Relaxed structures: P-3m1 La2O2S(01-11) on P4/nmm LaSF(001)

2 cells of La2O2S(01-11) on 4 of LaSF(001), with [2-1-10] along [100]; the film is strained by +4.0% and −0.1% in the plane and −0.9% along its normal. The learned potential PET-MAD placed the film on the substrate, for up to three pairs of terminations. DFT then relaxed up to 6 Å on each side of the interface, with the rest of the substrate held and the rest of the film rigid, and the same atoms of each slab alone.

The interface (24 F, 48 La, 24 O and 36 S atoms), relaxed in r2SCAN+rVV10:
132
Lattice="4.0386 0 0 0 16.1543 0 0 0 51.2" pbc="T T F"
S 2.022 0.001 6.843
S 2.022 4.04 6.843
S 2.022 8.078 6.843
S 2.022 12.117 6.843
La 0.004 2.014 7.739
La 0.004 6.053 7.739
La 0.004 10.092 7.739
La 0.004 14.13 7.739
F 2.022 2.016 9.354
F 0.006 4.034 9.356
F 2.022 6.054 9.354
F 0.006 8.072 9.356
F 2.022 10.093 9.354
F 0.006 12.111 9.356
F 2.022 14.131 9.354
F 0.006 16.15 9.356
La 2.022 -0.002 10.96
La 2.022 4.037 10.96
La 2.022 8.076 10.96
La 2.022 12.114 10.96
S 0 2.019 11.784
S 0 6.058 11.784
S 0 10.097 11.784
S 0 14.135 11.784
S 2.019 0 13.889
S 2.019 4.039 13.889
S 2.019 8.077 13.889
S 2.019 12.116 13.889
La 0 2.019 14.711
La 0 6.058 14.711
La 0 10.097 14.711
La 0 14.135 14.711
F 0 0 16.303
F 2.019 2.019 16.303
F 0 4.039 16.303
F 2.019 6.058 16.303
F 0 8.077 16.303
F 2.019 10.097 16.303
F 0 12.116 16.303
F 2.019 14.135 16.303
La 2.019 0 17.894
La 2.019 4.039 17.894
La 2.019 8.077 17.894
La 2.019 12.116 17.894
S 0 2.019 18.716
S 0 6.058 18.716
S 0 10.097 18.716
S 0 14.135 18.716
S 2.019 0 20.822
S 2.019 4.039 20.822
S 2.019 8.077 20.822
S 2.019 12.116 20.822
La 4.03 2.012 21.632
La 0.009 10.089 21.632
La 0.052 6.068 21.658
La 3.986 14.145 21.658
F 0.04 3.97 23.229
F 2.133 6.049 23.18
F 3.999 12.047 23.23
F 1.907 14.126 23.18
F 3.967 0.078 23.254
F 1.994 2.035 23.308
F 0.071 8.155 23.254
F 2.046 10.112 23.309
La 2.119 4.044 24.794
La 1.92 12.121 24.795
La 1.823 0.011 24.906
La 2.216 8.088 24.906
S 0.188 6.018 25.417
S 3.851 14.095 25.417
S 3.964 2.083 25.835
S 0.076 10.16 25.837
O 2.471 7.866 27.276
O 1.567 15.944 27.275
S 2.623 4.464 28.193
La 0.587 6.714 28.161
S 1.415 12.542 28.193
La 3.45 14.792 28.161
La 1.329 1.889 28.453
La 2.707 9.965 28.453
O 3.373 0.821 29.244
O 0.664 8.898 29.244
O 0.856 6.194 30.514
O 3.181 14.272 30.514
La 2.899 5.064 31.188
La 1.137 13.141 31.188
S 1.063 2.678 31.359
S 2.973 10.755 31.359
La 3.162 0.317 31.594
La 0.876 8.394 31.594
O 2.912 7.263 32.312
O 1.126 15.34 32.311
O 3.026 4.567 33.557
O 1.007 12.644 33.557
La 1.008 3.431 34.295
La 3.027 11.508 34.295
S 3.027 1.048 34.473
S 1.008 9.125 34.473
La 3.032 6.737 34.654
La 1.012 14.814 34.654
O 1.011 5.602 35.396
O 3.03 13.679 35.396
O 1.007 2.925 36.656
O 3.026 11.002 36.656
La 3.027 1.789 37.394
La 1.008 9.866 37.394
S 3.027 7.483 37.571
S 1.008 15.56 37.571
La 1.012 5.095 37.752
La 3.032 13.172 37.752
O 3.03 3.96 38.495
O 1.011 12.037 38.495
O 3.026 1.283 39.754
O 1.007 9.36 39.754
La 1.006 0.163 40.439
La 3.025 8.24 40.439
S 1.005 5.857 40.644
S 3.025 13.934 40.644
La 3.028 3.485 40.871
La 1.009 11.562 40.871
O 1.009 2.346 41.573
O 3.029 10.423 41.573
O 3.028 7.697 42.726
O 1.009 15.774 42.726
La 1.006 6.64 43.465
La 3.025 14.717 43.465
S 3.026 4.297 43.799
S 1.007 12.374 43.799
La 1.008 1.811 43.878
La 3.027 9.888 43.878
O 3.028 0.721 44.382
O 1.009 8.798 44.382

The strained slab of P-3m1 La2O2S(01-11) alone (24 La, 24 O and 12 S atoms), relaxed in r2SCAN+rVV10:
60
Lattice="4.0386 0 0 0 16.1543 0 0 0 30.24" pbc="T T F"
O 3.03 7.869 6.74
O 1.011 15.946 6.74
La 1.01 6.784 7.248
La 3.03 14.861 7.248
S 3.03 4.295 7.32
S 1.01 12.372 7.32
La 1.011 1.965 7.659
La 3.029 10.042 7.659
O 3.03 0.907 8.393
O 1.01 8.984 8.393
O 1.01 6.23 9.554
O 3.03 14.307 9.554
La 3.029 5.094 10.258
La 1.01 13.171 10.258
S 1.01 2.72 10.486
S 3.029 10.796 10.486
La 3.03 0.35 10.695
La 1.01 8.427 10.695
O 3.03 7.292 11.394
O 1.011 15.369 11.394
O 3.027 4.618 12.651
O 1.008 12.695 12.651
La 1.009 3.482 13.389
La 3.028 11.559 13.389
S 3.028 1.099 13.566
S 1.009 9.176 13.566
La 3.033 6.788 13.747
La 1.013 14.865 13.747
O 1.012 5.653 14.49
O 3.031 13.73 14.49
O 1.008 2.976 15.749
O 3.027 11.053 15.749
La 3.028 1.84 16.487
La 1.009 9.918 16.487
S 3.028 7.535 16.665
S 1.009 15.612 16.665
La 1.013 5.146 16.846
La 3.033 13.224 16.846
O 3.031 4.011 17.588
O 1.012 12.088 17.588
O 3.027 1.335 18.847
O 1.008 9.412 18.847
La 1.007 0.214 19.533
La 3.026 8.292 19.533
S 1.006 5.909 19.738
S 3.026 13.986 19.738
La 3.029 3.536 19.965
La 1.01 11.613 19.965
O 1.01 2.397 20.667
O 3.03 10.475 20.667
O 3.03 7.748 21.82
O 1.01 15.825 21.82
La 1.007 6.691 22.558
La 3.026 14.769 22.558
S 3.027 4.349 22.893
S 1.008 12.426 22.893
La 1.009 1.862 22.971
La 3.029 9.939 22.971
O 3.029 0.772 23.475
O 1.01 8.85 23.475
